Relaxed structures: Fm-3m Na2O(111) on Cm ScAl3N4(010) [wurtzite (11-20)]

9 cells of Na2O(111) on 2 of ScAl3N4(010), with [1-10] along [001]; the film is strained by +0.8% and −3.5% in the plane and +1.1% along its normal. The learned potential PET-MAD placed the film on the substrate, for up to three pairs of terminations. DFT then relaxed up to 6 Å on each side of the interface, with the rest of the substrate held and the rest of the film rigid, and the same atoms of each slab alone.

The interface (72 Al, 96 N, 108 Na, 54 O and 24 Sc atoms), relaxed in r2SCAN+rVV10:
354
Lattice="-11.1839 0 0 -5.5923 -10.1111 0 0 0 51.2" pbc="T T F"
Sc -8.468 -5.122 6.649
Sc -2.876 -5.122 6.649
N -6.631 -0.705 6.73
N -1.039 -0.705 6.73
N -12.135 -5.64 6.933
N -6.543 -5.64 6.933
N -13.919 -8.177 7.015
N -8.327 -8.177 7.015
N -8.405 -3.184 7.01
N -2.813 -3.184 7.01
Al -13.763 -9.981 7.1
Al -8.171 -9.981 7.1
Al -12.369 -2.451 7.134
Al -6.777 -2.451 7.134
Al -12.293 -7.402 7.227
Al -6.701 -7.402 7.227
N -9.457 -5.697 8.344
N -3.865 -5.697 8.344
Sc -11.158 -0.051 8.325
Sc -5.566 -0.051 8.325
Al -11.202 -5.015 8.422
Al -5.61 -5.015 8.422
N -11.178 -8.078 8.521
N -5.586 -8.078 8.521
Al -14.947 -7.564 8.47
Al -9.355 -7.564 8.47
N -11.183 -3.051 8.478
N -5.591 -3.051 8.478
Al -9.316 -2.51 8.466
Al -3.724 -2.51 8.466
N -9.179 -0.597 8.463
N -3.587 -0.597 8.463
Sc -8.412 -5.071 10.002
Sc -2.82 -5.071 10.002
N -6.603 -0.631 10.002
N -1.012 -0.631 10.002
Al -13.936 -10.076 10.07
Al -8.344 -10.076 10.07
N -13.956 -8.103 10.074
N -8.364 -8.103 10.074
Al -12.09 -7.496 10.111
Al -6.498 -7.496 10.111
N -12.001 -5.588 10.067
N -6.409 -5.588 10.067
N -8.4 -2.994 10.09
N -2.808 -2.994 10.09
Al -12.14 -2.508 10.095
Al -6.548 -2.508 10.095
N -11.182 -8.033 11.656
N -5.59 -8.033 11.656
Al -14.914 -7.567 11.656
Al -9.322 -7.567 11.656
N -9.426 -5.697 11.656
N -3.834 -5.697 11.656
Al -11.147 -5.003 11.656
Al -5.555 -5.003 11.656
N -11.145 -3.044 11.656
N -5.553 -3.044 11.656
Al -9.278 -2.43 11.656
Al -3.686 -2.43 11.656
N -9.187 -0.528 11.656
N -3.595 -0.528 11.656
Sc -11.183 -0.002 11.656
Sc -5.591 -0.002 11.656
Al -13.943 -10.059 13.256
Al -8.351 -10.059 13.256
N -13.941 -8.099 13.256
N -8.349 -8.099 13.256
Al -12.074 -7.486 13.256
Al -6.482 -7.486 13.256
N -11.983 -5.584 13.256
N -6.391 -5.584 13.256
Sc -13.979 -5.057 13.256
Sc -8.387 -5.057 13.256
N -8.386 -2.977 13.256
N -2.794 -2.977 13.256
Al -12.117 -2.511 13.256
Al -6.525 -2.511 13.256
N -6.63 -0.641 13.256
N -1.038 -0.641 13.256
N -11.182 -8.033 14.857
N -5.59 -8.033 14.857
Al -14.914 -7.567 14.857
Al -9.322 -7.567 14.857
N -9.426 -5.697 14.857
N -3.834 -5.697 14.857
Al -11.147 -5.003 14.857
Al -5.555 -5.003 14.857
N -11.145 -3.044 14.857
N -5.553 -3.044 14.857
Al -9.278 -2.43 14.857
Al -3.686 -2.43 14.857
N -9.187 -0.528 14.857
N -3.595 -0.528 14.857
Sc -11.183 -0.002 14.857
Sc -5.591 -0.002 14.857
Al -13.943 -10.059 16.458
Al -8.351 -10.059 16.458
N -13.941 -8.099 16.458
N -8.349 -8.099 16.458
Al -12.074 -7.486 16.458
Al -6.482 -7.486 16.458
N -11.983 -5.584 16.458
N -6.391 -5.584 16.458
Sc -13.979 -5.057 16.458
Sc -8.387 -5.057 16.458
N -8.386 -2.977 16.458
N -2.794 -2.977 16.458
Al -12.117 -2.511 16.458
Al -6.525 -2.511 16.458
N -6.63 -0.641 16.458
N -1.038 -0.641 16.458
N -11.182 -8.033 18.059
N -5.59 -8.033 18.059
Al -14.914 -7.567 18.059
Al -9.322 -7.567 18.059
N -9.426 -5.697 18.059
N -3.834 -5.697 18.059
Al -11.147 -5.003 18.059
Al -5.555 -5.003 18.059
N -11.145 -3.044 18.059
N -5.553 -3.044 18.059
Al -9.278 -2.43 18.059
Al -3.686 -2.43 18.059
N -9.187 -0.528 18.059
N -3.595 -0.528 18.059
Sc -11.183 -0.002 18.059
Sc -5.591 -0.002 18.059
N -13.952 -8.098 19.646
Al -12.083 -7.511 19.644
Al -6.49 -7.502 19.648
N -11.991 -5.599 19.642
N -8.377 -3.003 19.629
N -2.79 -2.997 19.629
Al -12.123 -2.49 19.638
Al -13.939 -10.067 19.672
Al -8.356 -10.057 19.666
N -8.36 -8.089 19.653
N -6.397 -5.593 19.652
Sc -13.984 -5.075 19.678
Sc -8.39 -5.079 19.683
Al -6.529 -2.494 19.65
N -6.61 -0.622 19.699
N -1.025 -0.619 19.691
N -11.209 -8.074 21.222
N -5.619 -8.06 21.233
Al -14.953 -7.584 21.202
Al -9.367 -7.575 21.21
Al -11.148 -5.008 21.21
Al -5.561 -4.999 21.231
N -11.158 -3.039 21.219
N -5.578 -3.034 21.248
Al -9.281 -2.446 21.186
Al -3.711 -2.432 21.177
N -3.616 -0.532 21.244
N -9.415 -5.69 21.331
N -3.832 -5.7 21.316
N -9.178 -0.554 21.262
Sc -11.184 -0.031 21.357
Sc -5.629 -0.046 21.4
N -2.799 -3.037 22.745
N -14.009 -8.143 22.812
N -8.415 -8.091 22.848
Al -12.154 -7.59 22.823
Al -6.541 -7.564 22.842
N -12.001 -5.676 22.778
N -6.392 -5.649 22.833
N -8.402 -3.042 22.797
Al -12.183 -2.476 22.807
Al -8.4 -10.074 22.895
Sc -13.941 -5.094 22.942
Al -6.569 -2.486 22.9
Sc -8.36 -5.097 22.987
N -1.08 -0.628 22.964
Al -8.395 -0.008 22.957
N -6.656 -0.648 23.066
Al -15.197 -7.496 24.091
Al -9.669 -7.448 24.105
Al -11.032 -4.94 24.141
Al -9.577 -2.356 24.051
Al -3.866 -2.353 24.077
Al -5.347 -4.948 24.172
N -11.278 -8.144 24.337
N -5.495 -3.156 24.324
N -11.208 -3.149 24.274
N -5.665 -8.121 24.379
N -9.376 -0.626 24.428
N -3.667 -0.609 24.399
N -3.793 -5.767 24.57
N -9.469 -5.715 24.606
Sc -0.167 -0.031 24.787
Sc -11.155 -10.1 24.875
Na -7.477 -7.943 26.212
Na -12.176 -2.543 26.513
O -6.477 -10.084 26.634
Na -12.719 -8.386 26.667
Na -5.22 -2.42 26.739
O -11.027 -10.091 26.846
Na -3.109 -5.334 26.804
Na -8.627 -1.776 26.939
Na -3.097 -0.713 26.924
Na -4.731 -8.429 26.954
Na -10.278 -5.35 26.988
Na -6.85 -5.197 27.121
O -3.084 -3.042 27.509
O -8.521 -6.626 27.833
O -12.323 -6.407 27.792
O -14.299 -9.639 27.925
O -10.465 -3.088 27.864
Na -10.45 -7.819 28.032
O -4.968 -6.382 27.958
O -6.874 -3.077 27.978
Na -10.619 -0.824 28.369
Na -6.819 -0.754 28.513
Na -12.388 -4.222 28.576
Na -14.203 -7.448 28.748
Na -4.869 -4.181 28.689
Na -8.682 -4.121 28.738
Na -6.727 -7.412 28.845
Na -3.029 -2.73 29.969
Na -14.289 -9.76 30.193
Na -8.777 -6.455 30.178
Na -12.248 -6.429 30.15
Na -10.543 -2.96 30.192
Na -6.789 -2.974 30.249
Na -10.46 -9.779 30.341
Na -4.886 -6.334 30.335
Na -6.874 -9.812 30.379
O -12.38 -4.101 30.974
O -4.912 -4.099 31.034
O -10.573 -0.751 31.011
O -6.778 -0.747 31.014
O -10.514 -7.569 31.072
O -14.228 -7.474 31.075
O -6.798 -7.534 31.074
O -8.682 -4.142 31.066
O -3.071 -0.736 31.141
Na -12.408 -8.633 31.845
Na -6.826 -5.256 31.832
Na -10.539 -5.245 31.847
Na -3.012 -5.183 31.785
Na -8.672 -1.884 31.826
Na -8.663 -8.607 31.92
Na -4.905 -8.633 31.855
Na -4.908 -1.929 31.867
Na -1.224 -1.948 31.876
Na -14.252 -7.47 33.445
Na -10.524 -7.47 33.445
Na -6.795 -7.47 33.445
Na -12.387 -4.1 33.445
Na -8.659 -4.1 33.445
Na -4.931 -4.1 33.445
Na -10.523 -0.73 33.445
Na -6.795 -0.73 33.445
Na -3.067 -0.73 33.445
O -12.388 -8.603 34.249
O -8.66 -8.603 34.249
O -4.932 -8.603 34.249
O -10.524 -5.232 34.249
O -6.796 -5.232 34.249
O -3.068 -5.232 34.249
O -8.66 -1.862 34.249
O -4.932 -1.862 34.249
O -1.204 -1.862 34.249
Na -14.251 -9.733 35.051
Na -10.523 -9.733 35.051
Na -6.795 -9.733 35.051
Na -12.387 -6.362 35.051
Na -8.659 -6.362 35.051
Na -4.931 -6.362 35.051
Na -10.523 -2.992 35.051
Na -6.795 -2.992 35.051
Na -3.067 -2.992 35.051
Na -12.388 -8.594 36.634
Na -8.659 -8.594 36.634
Na -4.932 -8.594 36.634
Na -10.523 -5.223 36.634
Na -6.795 -5.223 36.634
Na -3.067 -5.223 36.634
Na -8.659 -1.853 36.634
Na -4.931 -1.853 36.634
Na -1.203 -1.853 36.634
O -14.252 -9.726 37.438
O -10.524 -9.726 37.438
O -6.796 -9.726 37.438
O -12.388 -6.356 37.438
O -8.66 -6.356 37.438
O -4.932 -6.356 37.438
O -10.524 -2.985 37.438
O -6.796 -2.985 37.438
O -3.068 -2.985 37.438
Na -14.251 -7.486 38.24
Na -10.523 -7.486 38.24
Na -6.795 -7.486 38.24
Na -12.387 -4.116 38.24
Na -8.659 -4.116 38.24
Na -4.931 -4.116 38.24
Na -10.523 -0.745 38.24
Na -6.795 -0.745 38.24
Na -3.067 -0.745 38.24
Na -14.252 -9.717 39.824
Na -10.524 -9.717 39.824
Na -6.796 -9.717 39.824
Na -12.387 -6.347 39.824
Na -8.659 -6.347 39.824
Na -4.931 -6.347 39.824
Na -10.523 -2.976 39.824
Na -6.795 -2.976 39.824
Na -3.067 -2.976 39.824
O -14.249 -7.473 40.622
O -10.521 -7.473 40.622
O -6.793 -7.473 40.622
O -12.385 -4.103 40.622
O -8.657 -4.103 40.622
O -4.929 -4.103 40.622
O -10.52 -0.732 40.622
O -6.793 -0.732 40.622
O -3.065 -0.732 40.622
Na -12.388 -8.601 41.419
Na -8.659 -8.601 41.419
Na -4.932 -8.601 41.419
Na -10.523 -5.23 41.419
Na -6.795 -5.23 41.419
Na -3.067 -5.23 41.419
Na -8.659 -1.86 41.419
Na -4.931 -1.86 41.419
Na -1.203 -1.86 41.419
Na -14.245 -7.445 42.995
Na -10.518 -7.445 42.995
Na -6.79 -7.445 42.995
Na -12.381 -4.075 42.995
Na -8.653 -4.075 42.995
Na -4.925 -4.075 42.995
Na -10.517 -0.705 42.995
Na -6.789 -0.705 42.995
Na -3.061 -0.705 42.995
O -12.382 -8.578 43.812
O -8.654 -8.578 43.812
O -4.926 -8.578 43.812
O -10.518 -5.208 43.812
O -6.79 -5.208 43.812
O -3.062 -5.208 43.812
O -8.654 -1.837 43.812
O -4.926 -1.837 43.812
O -1.198 -1.837 43.812
Na -14.247 -9.688 44.654
Na -10.519 -9.688 44.654
Na -6.791 -9.688 44.654
Na -12.383 -6.317 44.654
Na -8.655 -6.317 44.654
Na -4.927 -6.317 44.654
Na -10.519 -2.947 44.654
Na -6.791 -2.947 44.654
Na -3.063 -2.947 44.654

The strained slab of Fm-3m Na2O(111) alone (108 Na and 54 O atoms), relaxed in r2SCAN+rVV10:
162
Lattice="-11.1839 0 0 -5.5923 -10.1111 0 0 0 30.72" pbc="T T F"
Na -12.396 -8.652 6.542
Na -8.668 -8.652 6.542
Na -4.94 -8.652 6.542
Na -10.532 -5.282 6.542
Na -6.804 -5.282 6.542
Na -3.076 -5.282 6.542
Na -8.668 -1.912 6.542
Na -4.94 -1.912 6.542
Na -1.212 -1.912 6.542
O -14.26 -9.766 7.375
O -10.532 -9.766 7.375
O -6.804 -9.766 7.375
O -12.396 -6.396 7.375
O -8.668 -6.396 7.375
O -4.94 -6.396 7.375
O -10.532 -3.026 7.375
O -6.804 -3.026 7.375
O -3.076 -3.025 7.375
Na -14.26 -7.527 8.178
Na -10.532 -7.527 8.178
Na -6.804 -7.527 8.178
Na -12.396 -4.157 8.178
Na -8.668 -4.157 8.178
Na -4.94 -4.157 8.178
Na -10.532 -0.786 8.178
Na -6.804 -0.787 8.178
Na -3.076 -0.786 8.178
Na -14.26 -9.739 9.762
Na -10.533 -9.738 9.762
Na -6.805 -9.739 9.762
Na -12.396 -6.368 9.762
Na -8.669 -6.368 9.762
Na -4.941 -6.368 9.762
Na -10.532 -2.998 9.761
Na -6.804 -2.997 9.762
Na -3.076 -2.997 9.762
O -14.261 -7.497 10.571
O -10.533 -7.497 10.571
O -6.805 -7.497 10.571
O -12.396 -4.126 10.571
O -8.668 -4.126 10.571
O -4.941 -4.126 10.571
O -10.532 -0.756 10.571
O -6.804 -0.756 10.571
O -3.076 -0.756 10.571
Na -12.397 -8.626 11.377
Na -8.668 -8.626 11.377
Na -4.941 -8.626 11.376
Na -10.533 -5.255 11.377
Na -6.805 -5.255 11.376
Na -3.077 -5.255 11.376
Na -8.669 -1.885 11.376
Na -4.94 -1.885 11.377
Na -1.212 -1.885 11.376
Na -14.261 -7.465 12.957
Na -10.533 -7.465 12.957
Na -6.805 -7.465 12.957
Na -12.397 -4.095 12.957
Na -8.669 -4.095 12.957
Na -4.941 -4.095 12.957
Na -10.533 -0.725 12.957
Na -6.805 -0.725 12.957
Na -3.077 -0.725 12.957
O -12.398 -8.598 13.761
O -8.67 -8.598 13.761
O -4.942 -8.598 13.761
O -10.534 -5.227 13.761
O -6.806 -5.227 13.761
O -3.078 -5.227 13.761
O -8.669 -1.857 13.761
O -4.941 -1.857 13.761
O -1.213 -1.857 13.761
Na -14.261 -9.728 14.563
Na -10.533 -9.728 14.563
Na -6.805 -9.728 14.563
Na -12.397 -6.357 14.563
Na -8.669 -6.357 14.563
Na -4.941 -6.357 14.563
Na -10.533 -2.987 14.563
Na -6.805 -2.987 14.563
Na -3.077 -2.987 14.563
Na -12.397 -8.589 16.146
Na -8.669 -8.589 16.146
Na -4.941 -8.589 16.146
Na -10.533 -5.218 16.146
Na -6.805 -5.218 16.146
Na -3.077 -5.218 16.146
Na -8.669 -1.848 16.146
Na -4.941 -1.848 16.146
Na -1.213 -1.848 16.146
O -14.262 -9.721 16.95
O -10.534 -9.721 16.95
O -6.806 -9.721 16.95
O -12.398 -6.351 16.95
O -8.669 -6.351 16.95
O -4.941 -6.351 16.95
O -10.533 -2.98 16.95
O -6.805 -2.98 16.95
O -3.077 -2.98 16.95
Na -14.261 -7.481 17.752
Na -10.533 -7.481 17.752
Na -6.805 -7.481 17.752
Na -12.397 -4.111 17.752
Na -8.669 -4.111 17.752
Na -4.941 -4.111 17.752
Na -10.533 -0.74 17.752
Na -6.805 -0.74 17.752
Na -3.077 -0.74 17.752
Na -14.261 -9.712 19.335
Na -10.533 -9.712 19.335
Na -6.805 -9.712 19.335
Na -12.397 -6.342 19.335
Na -8.669 -6.342 19.335
Na -4.941 -6.342 19.335
Na -10.533 -2.971 19.335
Na -6.805 -2.971 19.335
Na -3.077 -2.971 19.335
O -14.258 -7.468 20.134
O -10.53 -7.468 20.134
O -6.802 -7.468 20.134
O -12.394 -4.098 20.134
O -8.666 -4.098 20.134
O -4.938 -4.098 20.134
O -10.53 -0.727 20.134
O -6.802 -0.727 20.134
O -3.074 -0.727 20.134
Na -12.397 -8.595 20.931
Na -8.669 -8.595 20.931
Na -4.941 -8.595 20.931
Na -10.533 -5.225 20.931
Na -6.805 -5.225 20.931
Na -3.077 -5.225 20.931
Na -8.669 -1.855 20.931
Na -4.941 -1.855 20.931
Na -1.213 -1.855 20.931
Na -14.255 -7.44 22.508
Na -10.527 -7.44 22.508
Na -6.799 -7.44 22.508
Na -12.391 -4.07 22.508
Na -8.663 -4.07 22.508
Na -4.935 -4.07 22.508
Na -10.527 -0.7 22.508
Na -6.799 -0.7 22.508
Na -3.071 -0.7 22.508
O -12.392 -8.573 23.324
O -8.664 -8.573 23.324
O -4.936 -8.573 23.324
O -10.528 -5.203 23.324
O -6.8 -5.203 23.324
O -3.072 -5.203 23.324
O -8.664 -1.832 23.324
O -4.936 -1.832 23.324
O -1.208 -1.832 23.324
Na -14.257 -9.683 24.166
Na -10.529 -9.683 24.166
Na -6.801 -9.683 24.166
Na -12.393 -6.312 24.166
Na -8.665 -6.312 24.166
Na -4.937 -6.312 24.166
Na -10.529 -2.942 24.166
Na -6.801 -2.942 24.166
Na -3.073 -2.942 24.166
